Relaxed structures: amorphous Al0.5Er0.5O1.09N0.27 on GaN

The learned potential PET-MAD made the insulator by melting and quenching. DFT then relaxed each cell, the stacks only partly.

A periodic stack with two interfaces, and hydrogen caps where the channel is cut (Al25Er25Ga120H18N136O60), relaxed in r2SCAN:
384
Lattice="9.5674 5.5237 0 -9.5674 5.5237 0 0 0 47.2929" pbc="T T T"
Ga 6.356 5.523 -0.003
Ga 4.783 8.247 0.044
Ga -1.559 8.25 0.019
Ga 1.612 8.271 0.014
Ga 0.015 11.023 0.025
Ga 3.181 5.494 0.204
N -3.14 1.845 0.609
N 0.011 1.842 0.611
N -7.945 4.59 0.621
N -4.772 4.595 0.577
N -1.567 4.576 0.591
N -6.372 7.308 0.563
N -3.17 7.315 0.585
N -1.602 10.108 0.613
N 1.561 4.569 0.692
N 4.797 4.559 0.687
N 0.02 7.335 0.659
N 3.188 7.361 0.699
Ga -4.788 4.614 2.549
Ga -6.381 7.351 2.54
Ga -3.176 1.845 2.579
Ga 0.001 1.849 2.571
Ga -7.959 4.607 2.57
Ga -1.591 4.599 2.564
Ga 1.578 4.592 2.615
Ga 4.792 4.591 2.617
Ga 7.972 4.602 2.58
Ga -3.189 7.355 2.565
Ga 0.006 7.358 2.597
Ga 3.185 7.374 2.626
N 0 0 3.237
N -4.784 2.762 3.237
N -1.595 2.762 3.237
N 1.595 2.762 3.237
N 4.784 2.762 3.237
N -6.378 5.524 3.237
N -3.189 5.524 3.237
N 0 5.524 3.237
N 3.189 5.524 3.237
N 6.378 5.524 3.237
N -1.595 8.286 3.237
N 1.595 8.286 3.237
Ga 0 0 5.194
Ga -4.784 2.762 5.194
Ga -1.595 2.762 5.194
Ga 1.595 2.762 5.194
Ga 4.784 2.762 5.194
Ga -6.378 5.524 5.194
Ga -3.189 5.524 5.194
Ga 0 5.524 5.194
Ga 3.189 5.524 5.194
Ga 6.378 5.524 5.194
Ga -1.595 8.286 5.194
Ga 1.595 8.286 5.194
N -3.189 1.841 5.835
N 0 1.841 5.835
N 3.189 1.841 5.835
N -7.973 4.603 5.835
N -4.784 4.603 5.835
N -1.595 4.603 5.835
N 1.595 4.603 5.835
N 4.784 4.603 5.835
N 7.973 4.603 5.835
N -3.189 7.365 5.835
N 0 7.365 5.835
N 3.189 7.365 5.835
Ga -3.189 1.841 7.792
Ga 0 1.841 7.792
Ga 3.189 1.841 7.792
Ga -7.973 4.603 7.792
Ga -4.784 4.603 7.792
Ga -1.595 4.603 7.792
Ga 1.595 4.603 7.792
Ga 4.784 4.603 7.792
Ga 7.973 4.603 7.792
Ga -3.189 7.365 7.792
Ga 0 7.365 7.792
Ga 3.189 7.365 7.792
N 0 0 8.432
N -4.784 2.762 8.432
N -1.595 2.762 8.432
N 1.595 2.762 8.432
N 4.784 2.762 8.432
N -6.378 5.524 8.432
N -3.189 5.524 8.432
N 0 5.524 8.432
N 3.189 5.524 8.432
N 6.378 5.524 8.432
N -1.595 8.286 8.432
N 1.595 8.286 8.432
Ga 0 0 10.389
Ga -4.784 2.762 10.389
Ga -1.595 2.762 10.389
Ga 1.595 2.762 10.389
Ga 4.784 2.762 10.389
Ga -6.378 5.524 10.389
Ga -3.189 5.524 10.389
Ga 0 5.524 10.389
Ga 3.189 5.524 10.389
Ga 6.378 5.524 10.389
Ga -1.595 8.286 10.389
Ga 1.595 8.286 10.389
N -3.189 1.841 11.029
N 0 1.841 11.029
N 3.189 1.841 11.029
N -7.973 4.603 11.029
N -4.784 4.603 11.029
N -1.595 4.603 11.029
N 1.595 4.603 11.029
N 4.784 4.603 11.029
N 7.973 4.603 11.029
N -3.189 7.365 11.029
N 0 7.365 11.029
N 3.189 7.365 11.029
H -3.189 1.841 12.049
H 0 1.841 12.049
H 3.189 1.841 12.049
H -7.973 4.603 12.049
H -1.595 4.603 12.049
H 4.784 4.603 12.049
H -3.189 7.365 12.049
H 0 7.365 12.049
H 3.189 7.365 12.049
H -3.189 1.841 16.009
H 0 1.841 16.009
H 3.189 1.841 16.009
H -7.973 4.603 16.009
H -1.595 4.603 16.009
H 4.784 4.603 16.009
H -3.189 7.365 16.009
H 0 7.365 16.009
H 3.189 7.365 16.009
N -3.189 1.841 17.029
N 0 1.841 17.029
N 3.189 1.841 17.029
N -7.973 4.603 17.029
N -4.784 4.603 17.029
N -1.595 4.603 17.029
N 1.595 4.603 17.029
N 4.784 4.603 17.029
N 7.973 4.603 17.029
N -3.189 7.365 17.029
N 0 7.365 17.029
N 3.189 7.365 17.029
Ga 0 0 17.669
Ga -4.784 2.762 17.669
Ga -1.595 2.762 17.669
Ga 1.595 2.762 17.669
Ga 4.784 2.762 17.669
Ga -6.378 5.524 17.669
Ga -3.189 5.524 17.669
Ga 0 5.524 17.669
Ga 3.189 5.524 17.669
Ga 6.378 5.524 17.669
Ga -1.595 8.286 17.669
Ga 1.595 8.286 17.669
N 0 0 19.626
N -4.784 2.762 19.626
N -1.595 2.762 19.626
N 1.595 2.762 19.626
N 4.784 2.762 19.626
N -6.378 5.524 19.626
N -3.189 5.524 19.626
N 0 5.524 19.626
N 3.189 5.524 19.626
N 6.378 5.524 19.626
N -1.595 8.286 19.626
N 1.595 8.286 19.626
Ga -3.189 1.841 20.266
Ga 0 1.841 20.266
Ga 3.189 1.841 20.266
Ga -7.973 4.603 20.266
Ga -4.784 4.603 20.266
Ga -1.595 4.603 20.266
Ga 1.595 4.603 20.266
Ga 4.784 4.603 20.266
Ga 7.973 4.603 20.266
Ga -3.189 7.365 20.266
Ga 0 7.365 20.266
Ga 3.189 7.365 20.266
N -3.189 1.841 22.223
N 0 1.841 22.223
N 3.189 1.841 22.223
N -7.973 4.603 22.223
N -4.784 4.603 22.223
N -1.595 4.603 22.223
N 1.595 4.603 22.223
N 4.784 4.603 22.223
N 7.973 4.603 22.223
N -3.189 7.365 22.223
N 0 7.365 22.223
N 3.189 7.365 22.223
Ga 0 0 22.863
Ga -4.784 2.762 22.863
Ga -1.595 2.762 22.863
Ga 1.595 2.762 22.863
Ga 4.784 2.762 22.863
Ga -6.378 5.524 22.863
Ga -3.189 5.524 22.863
Ga 0 5.524 22.863
Ga 3.189 5.524 22.863
Ga 6.378 5.524 22.863
Ga -1.595 8.286 22.863
Ga 1.595 8.286 22.863
N 0 0 24.82
N -4.784 2.762 24.82
N -1.595 2.762 24.82
N 1.595 2.762 24.82
N 4.784 2.762 24.82
N -6.378 5.524 24.82
N -3.189 5.524 24.82
N 0 5.524 24.82
N 3.189 5.524 24.82
N 6.378 5.524 24.82
N -1.595 8.286 24.82
N 1.595 8.286 24.82
Ga 4.78 4.597 25.419
Ga -0.008 7.369 25.446
Ga 3.191 7.369 25.437
Ga -1.585 10.117 25.44
Ga -3.176 1.863 25.472
Ga -0.02 1.865 25.506
Ga -7.967 4.614 25.473
Ga -4.767 4.607 25.511
Ga -1.621 4.604 25.514
Ga 1.589 4.598 25.46
Ga -6.379 7.363 25.505
Ga -3.185 7.365 25.512
N 4.778 4.625 27.335
N -3.163 1.881 27.425
N 1.572 4.594 27.419
N -7.966 4.652 27.449
N -0.015 7.387 27.371
N 3.175 7.376 27.372
N -1.563 10.131 27.39
N -0.073 1.913 27.491
N -4.742 4.591 27.5
N -1.679 4.663 27.465
N -6.381 7.36 27.492
N -3.184 7.424 27.488
Ga 6.391 5.535 27.856
Ga -0.008 0.061 27.986
Ga -0.034 5.543 27.974
Ga 3.169 5.529 27.957
Ga 4.771 8.229 28.047
Ga 1.58 8.285 27.993
Ga 1.563 2.761 28.114
Ga 4.78 2.833 28.093
Ga -6.328 5.501 28.135
Ga -1.552 8.302 28.131
Ga -1.682 2.89 28.323
Ga -3.229 5.642 28.292
O 6.437 5.461 29.73
O 3.412 5.41 29.771
O -0.233 5.668 29.78
O 1.512 8.267 29.795
O 4.727 2.993 29.916
O 9.418 5.598 29.944
O 4.802 7.786 29.909
O 1.451 2.704 29.973
O -6.153 5.075 29.963
O -1.368 8.598 29.98
N -1.78 3.235 30.266
N -3.286 5.892 30.318
Al 4.907 6.089 30.407
Al 7.888 4.724 30.461
Al -1.628 5.051 30.688
Er 1.636 10.077 30.938
Er -4.516 4.056 31.05
Al -4.099 7.481 31.124
Er -0.223 1.996 31.18
Er 2.879 3.81 31.184
Er 0.444 7.107 31.225
O 7.763 5.326 32.093
O 4.837 5.498 32.071
O 1.804 5.68 32.135
O -5.631 7.538 32.133
O -1.1 5.668 32.31
O -3.113 8.373 32.403
O 1.646 8.456 32.459
O 1.011 2.864 32.754
Al 6.29 4.633 32.776
O -7.901 5.478 32.901
N -5.304 3.704 33.09
Er 3.143 6.873 33.407
Er 2.662 1.647 33.733
Er 0.58 4.786 33.719
Al 2.46 9.61 33.744
Er -2.216 6.886 33.983
O 5.944 4.902 34.485
N 2.741 4.855 34.606
Al -4.71 4.385 34.733
O -3.055 5.084 34.813
O -0.277 6.579 34.79
O 2.321 8.246 34.94
Al 4.409 4.255 35.109
O 4.07 2.526 35.29
N -6.295 5.342 35.292
O -2.464 8.261 35.684
O -0.014 4.259 36.021
O -4.55 3.27 36.159
Al 0.037 6.089 36.441
Er 6.945 4.821 36.515
Al -5.803 6.738 36.496
Er -2.469 3.719 36.585
Er 2.096 4.155 36.621
O 4.74 4.772 36.832
Er 2.794 9.022 36.801
O 2.235 1.988 37.224
Al -2.856 7.423 37.173
N 1.613 6.184 37.372
N -4.327 6.415 37.537
O -1.376 6.357 37.549
N -1.805 1.497 37.602
O 0.91 10.156 37.871
Er 0.481 1.134 38.15
O -2.683 8.916 38.186
O -2.946 3.983 38.669
Er 4.574 5.418 38.914
Al -2.521 2.292 39.145
Al -3.894 5.509 39.058
Al 1.832 6.724 39.057
O 2.626 8.351 39.1
Al -1.083 6.222 39.334
O 5.551 7.063 39.774
O 0.313 7.24 39.871
Al -2.785 8.573 39.926
Er 0.88 9.538 39.926
O -0.467 4.784 40.027
O -5.175 4.888 40.085
N -2.727 6.659 40.12
O 0.914 0.703 40.238
N 2.856 5.78 40.289
O 5.475 4.195 40.397
O -1.281 9.31 40.569
O -1.749 2.243 40.77
Er 4.021 8.316 40.849
Al -0.894 3.683 41.33
Al -5.766 5.709 41.547
Al 1.35 1.702 41.671
O 0.806 3.369 41.717
Er 3.497 4.078 41.713
Er 0.758 5.934 41.832
Er 6.542 5.997 41.786
N 3.182 1.853 41.917
O -6.843 4.307 42.039
Al -2.733 6.173 42.032
Al -1.162 8.809 42.285
O -4.315 5.575 42.562
O -2.584 7.818 42.65
N -1.456 4.902 42.658
O 5.105 7.646 42.654
N 0.312 7.942 42.938
O 5.107 4.781 42.974
O 7.908 4.827 42.997
O 0.827 1.055 43.242
O 2.293 5.193 43.227
Er 1.345 9.997 44.019
Er -4.595 4.174 44.231
Er -6.27 7.299 44.279
Er 4.384 6.306 44.371
Er -3.065 9.215 44.393
Al -1.4 4.606 44.537
Al 0.028 7.405 44.727
Al 0.178 1.778 44.754
Al 1.663 4.685 44.835
N -6.337 5.297 45.117
O -1.228 2.862 45.193
N 0.05 5.576 45.249
N 1.598 2.875 45.289
O -2.95 5.057 45.344
O -4.706 8.19 45.405
O -1.43 8.162 45.449
O 0.1 0.175 45.496
O 6.077 5.491 45.481
O 4.693 8.074 45.527
O 1.375 8.304 45.471
O 2.975 5.441 45.697
Ga -6.377 5.452 47.061
Ga -1.556 2.751 47.205
Ga 1.623 2.761 47.231
Ga -3.158 5.468 47.21
Ga 0.022 5.518 47.244
Ga -4.777 8.256 47.267

A periodic stack with two interfaces, and hydrogen caps where the channel is cut (Al25Er25Ga120H18N136O60), relaxed in r2SCAN:
384
Lattice="9.5674 5.5237 0 -9.5674 5.5237 0 0 0 46.8526" pbc="T T T"
Ga -4.736 2.794 0.048
Ga 3.22 5.54 0.023
Ga -9.411 5.57 -0.002
Ga 1.611 2.794 0.076
Ga 6.39 5.605 0.077
Ga 1.657 8.304 0.064
N 8.039 4.666 0.548
N 3.261 1.883 0.609
N -1.535 4.606 0.554
N -3.138 7.407 0.615
N 0.039 7.386 0.641
N 0.023 1.848 0.65
N -3.136 1.89 0.651
N -7.877 4.621 0.663
N -4.689 4.647 0.663
N 1.62 4.629 0.69
N 4.841 4.63 0.67
N 3.248 7.395 0.684
Ga -1.586 4.595 2.54
Ga -0.009 1.845 2.583
Ga -3.177 1.857 2.591
Ga -7.959 4.607 2.603
Ga -4.772 4.611 2.593
Ga 1.594 4.609 2.61
Ga 4.786 4.604 2.609
Ga 7.984 4.613 2.565
Ga -6.367 7.369 2.577
Ga -3.187 7.367 2.581
Ga 0.004 7.362 2.592
Ga 3.199 7.369 2.609
N 0 0 3.237
N -4.784 2.762 3.237
N -1.595 2.762 3.237
N 1.595 2.762 3.237
N 4.784 2.762 3.237
N -6.378 5.524 3.237
N -3.189 5.524 3.237
N 0 5.524 3.237
N 3.189 5.524 3.237
N 6.378 5.524 3.237
N -1.595 8.286 3.237
N 1.595 8.286 3.237
Ga 0 0 5.194
Ga -4.784 2.762 5.194
Ga -1.595 2.762 5.194
Ga 1.595 2.762 5.194
Ga 4.784 2.762 5.194
Ga -6.378 5.524 5.194
Ga -3.189 5.524 5.194
Ga 0 5.524 5.194
Ga 3.189 5.524 5.194
Ga 6.378 5.524 5.194
Ga -1.595 8.286 5.194
Ga 1.595 8.286 5.194
N -3.189 1.841 5.834
N 0 1.841 5.834
N 3.189 1.841 5.834
N -7.973 4.603 5.834
N -4.784 4.603 5.834
N -1.595 4.603 5.834
N 1.595 4.603 5.834
N 4.784 4.603 5.834
N 7.973 4.603 5.834
N -3.189 7.365 5.834
N 0 7.365 5.834
N 3.189 7.365 5.834
Ga -3.189 1.841 7.791
Ga 0 1.841 7.791
Ga 3.189 1.841 7.791
Ga -7.973 4.603 7.791
Ga -4.784 4.603 7.791
Ga -1.595 4.603 7.791
Ga 1.595 4.603 7.791
Ga 4.784 4.603 7.791
Ga 7.973 4.603 7.791
Ga -3.189 7.365 7.791
Ga 0 7.365 7.791
Ga 3.189 7.365 7.791
N 0 0 8.432
N -4.784 2.762 8.432
N -1.595 2.762 8.432
N 1.595 2.762 8.432
N 4.784 2.762 8.432
N -6.378 5.524 8.432
N -3.189 5.524 8.432
N 0 5.524 8.432
N 3.189 5.524 8.432
N 6.378 5.524 8.432
N -1.595 8.286 8.432
N 1.595 8.286 8.432
Ga 0 0 10.389
Ga -4.784 2.762 10.389
Ga -1.595 2.762 10.389
Ga 1.595 2.762 10.389
Ga 4.784 2.762 10.389
Ga -6.378 5.524 10.389
Ga -3.189 5.524 10.389
Ga 0 5.524 10.389
Ga 3.189 5.524 10.389
Ga 6.378 5.524 10.389
Ga -1.595 8.286 10.389
Ga 1.595 8.286 10.389
N -3.189 1.841 11.029
N 0 1.841 11.029
N 3.189 1.841 11.029
N -7.973 4.603 11.029
N -4.784 4.603 11.029
N -1.595 4.603 11.029
N 1.595 4.603 11.029
N 4.784 4.603 11.029
N 7.973 4.603 11.029
N -3.189 7.365 11.029
N 0 7.365 11.029
N 3.189 7.365 11.029
H -3.189 1.841 12.049
H 0 1.841 12.049
H 3.189 1.841 12.049
H -7.973 4.603 12.049
H -1.595 4.603 12.049
H 4.784 4.603 12.049
H -3.189 7.365 12.049
H 0 7.365 12.049
H 3.189 7.365 12.049
H -3.189 1.841 16.009
H 0 1.841 16.009
H 3.189 1.841 16.009
H -7.973 4.603 16.009
H -1.595 4.603 16.009
H 4.784 4.603 16.009
H -3.189 7.365 16.009
H 0 7.365 16.009
H 3.189 7.365 16.009
N -3.189 1.841 17.029
N 0 1.841 17.029
N 3.189 1.841 17.029
N -7.973 4.603 17.029
N -4.784 4.603 17.029
N -1.595 4.603 17.029
N 1.595 4.603 17.029
N 4.784 4.603 17.029
N 7.973 4.603 17.029
N -3.189 7.365 17.029
N 0 7.365 17.029
N 3.189 7.365 17.029
Ga 0 0 17.669
Ga -4.784 2.762 17.669
Ga -1.595 2.762 17.669
Ga 1.595 2.762 17.669
Ga 4.784 2.762 17.669
Ga -6.378 5.524 17.669
Ga -3.189 5.524 17.669
Ga 0 5.524 17.669
Ga 3.189 5.524 17.669
Ga 6.378 5.524 17.669
Ga -1.595 8.286 17.669
Ga 1.595 8.286 17.669
N 0 0 19.626
N -4.784 2.762 19.626
N -1.595 2.762 19.626
N 1.595 2.762 19.626
N 4.784 2.762 19.626
N -6.378 5.524 19.626
N -3.189 5.524 19.626
N 0 5.524 19.626
N 3.189 5.524 19.626
N 6.378 5.524 19.626
N -1.595 8.286 19.626
N 1.595 8.286 19.626
Ga -3.189 1.841 20.266
Ga 0 1.841 20.266
Ga 3.189 1.841 20.266
Ga -7.973 4.603 20.266
Ga -4.784 4.603 20.266
Ga -1.595 4.603 20.266
Ga 1.595 4.603 20.266
Ga 4.784 4.603 20.266
Ga 7.973 4.603 20.266
Ga -3.189 7.365 20.266
Ga 0 7.365 20.266
Ga 3.189 7.365 20.266
N -3.189 1.841 22.223
N 0 1.841 22.223
N 3.189 1.841 22.223
N -7.973 4.603 22.223
N -4.784 4.603 22.223
N -1.595 4.603 22.223
N 1.595 4.603 22.223
N 4.784 4.603 22.223
N 7.973 4.603 22.223
N -3.189 7.365 22.223
N 0 7.365 22.223
N 3.189 7.365 22.223
Ga 0 0 22.863
Ga -4.784 2.762 22.863
Ga -1.595 2.762 22.863
Ga 1.595 2.762 22.863
Ga 4.784 2.762 22.863
Ga -6.378 5.524 22.863
Ga -3.189 5.524 22.863
Ga 0 5.524 22.863
Ga 3.189 5.524 22.863
Ga 6.378 5.524 22.863
Ga -1.595 8.286 22.863
Ga 1.595 8.286 22.863
N 0 0 24.82
N -4.784 2.762 24.82
N -1.595 2.762 24.82
N 1.595 2.762 24.82
N 4.784 2.762 24.82
N -6.378 5.524 24.82
N -3.189 5.524 24.82
N 0 5.524 24.82
N 3.189 5.524 24.82
N 6.378 5.524 24.82
N -1.595 8.286 24.82
N 1.595 8.286 24.82
Ga -4.804 4.593 25.38
Ga -1.584 4.587 25.384
Ga -3.209 7.389 25.404
Ga 0.002 7.37 25.421
Ga 0.005 1.846 25.476
Ga 1.61 4.592 25.494
Ga 4.779 4.593 25.514
Ga 7.966 4.62 25.459
Ga 3.171 7.365 25.52
Ga 6.343 7.362 25.525
Ga 1.594 10.114 25.481
Ga -6.396 7.342 25.576
N -4.778 4.622 27.279
N -1.626 4.561 27.332
N -0.097 7.337 27.327
N -0.06 1.839 27.41
N 7.932 4.623 27.4
N -3.279 7.372 27.355
N 1.553 10.056 27.422
N 4.742 4.539 27.482
N 1.587 4.586 27.459
N 3.085 7.365 27.494
N 6.223 7.368 27.522
Ga -3.202 5.526 27.639
N -6.461 7.248 27.606
Ga -0.037 5.513 27.907
Ga -1.673 8.294 27.913
Ga -1.692 2.727 28
Ga -0.001 11.041 27.982
Ga 3.179 5.517 28.11
Ga -4.961 2.913 28.19
Ga -6.378 5.283 28.2
Ga 6.33 5.481 28.183
Ga -4.852 8.21 28.204
Ga 1.413 8.242 28.169
Ga 1.497 2.729 28.291
N -5.88 3.953 29.66
O -0.48 5.501 29.735
O -1.909 8.036 29.704
O -1.619 2.851 29.846
O -9.414 5.508 29.834
O 3.431 5.764 29.997
N 0.791 8.029 30.042
N 1.239 3.047 30.122
N 6.468 5.333 30.069
O -4.757 8.118 30.056
Al -0.313 3.902 30.472
Al -0.717 7.048 30.522
Er -1.459 0.978 30.943
Al 4.958 5.771 30.947
Er 2.823 7.712 30.941
Al 0.424 9.645 30.875
Er 3.059 3.173 31.349
Er -3.02 8.879 31.307
Er -5.578 5.112 31.716
O 4.952 7.309 31.777
O 1.819 9.623 31.94
O -0.976 9.955 31.963
O -0.781 4.304 32.12
O -1.706 6.96 32.072
O 4.76 4.516 32.194
O -3.611 4.616 32.309
O -6.261 6.93 32.516
Al -2.08 5.327 32.748
O -1.525 1.616 33.053
O 2.102 4.046 33.061
O 2.503 7.229 33.115
Er -3.546 2.579 33.498
Al 2.096 8.869 33.54
Er 0.311 3.202 33.626
O -6.143 4.468 33.75
Er 3.577 5.417 33.938
Er 8.869 5.245 34.085
O 0.821 1.293 34.646
O 7.019 4.083 34.556
N -2.14 5.229 34.61
Er -6.584 6.349 34.621
O 0.82 9.095 34.746
N 5.287 6.503 34.957
Er -2.409 7.541 35.06
O -4.386 3.557 35.346
N -4.541 6.885 35.416
Al -3.823 5.161 35.537
O 0.313 3.904 35.639
Al 6.456 5.353 35.743
O 3.245 4.254 35.838
O 8.116 5.973 36.049
Al -1.241 4.738 36.178
Al 4.545 7.679 36.209
Al 1.609 8.814 36.348
O -7.05 4.81 36.529
Er 0.045 1.883 36.647
O -0.325 6.225 36.686
N 2.734 7.357 36.697
Er 1.666 5.21 36.9
Er 4.504 2.887 36.992
O -2.442 7.819 37.15
O -1.484 3.298 37.238
O 5.697 4.763 37.239
O -3.068 5.127 37.177
N 2.239 1.851 37.584
Al -0.779 7.586 37.76
O 0.554 8.686 37.775
O 5.263 7.984 37.869
Al -6.905 5.661 38.028
Al -2.853 3.43 38.359
Al -2.961 6.336 38.476
O 0.872 4.235 38.8
Er 5.821 6.07 38.906
O -4.437 7.15 38.974
Er 2.702 7.952 38.957
Al 1.751 2.731 39.111
O -1.409 6.818 39.194
O -2.208 2.039 39.476
N -6.68 4.682 39.557
O -2.977 4.775 39.642
O 3.996 6.498 39.901
O 5.89 4.257 40.235
O 1.277 6.692 40.206
N 3.144 3.16 40.272
Er -0.624 5.188 40.321
N 0.715 1.439 40.351
Al -4.632 8.266 40.356
Al -7.942 5.239 40.839
Al -1.083 1.904 40.853
Er -4.84 5.313 41.02
Er 2.996 5.284 41.346
Al 2.092 2.157 41.466
O -0.918 3.438 41.747
Al 0.724 7.517 41.684
O 0.973 9.298 41.739
Al 6.414 4.857 41.78
O -4.126 7.246 41.759
O 7.418 6.345 41.963
O -0.755 6.6 42.073
N -6.912 6.073 42.197
O 1.972 3.447 42.643
O 4.872 5.159 42.635
O -2.185 9.253 42.622
O -4.242 4.178 42.74
O 1.946 6.744 42.716
Er -2.41 7.245 43.353
Er -3.192 2.248 43.565
Er 0.092 3.722 43.837
Er -7.613 4.405 43.829
Er 3.188 2.007 44.054
Er 8.088 4.896 44.233
Al -4.532 4.7 44.43
Al 4.715 4.859 44.402
Al 1.828 6.493 44.449
N -1.512 2.544 44.773
O 4.883 3.119 44.901
N -6.083 5.513 44.942
O 0.316 5.61 44.95
O -3.163 5.715 44.915
O -9.132 5.305 44.982
N 3.229 5.556 45.028
O 6.214 5.676 44.98
O -1.575 8.427 44.998
O 1.522 2.665 45.113
O -4.531 3.042 45.076
O 1.72 8.152 45.063
Ga -1.549 2.736 46.648
Ga 4.86 2.823 46.835
Ga -6.277 5.541 46.827
Ga 0.064 5.547 46.829
Ga -3.103 5.574 46.817
Ga -1.532 8.304 46.831
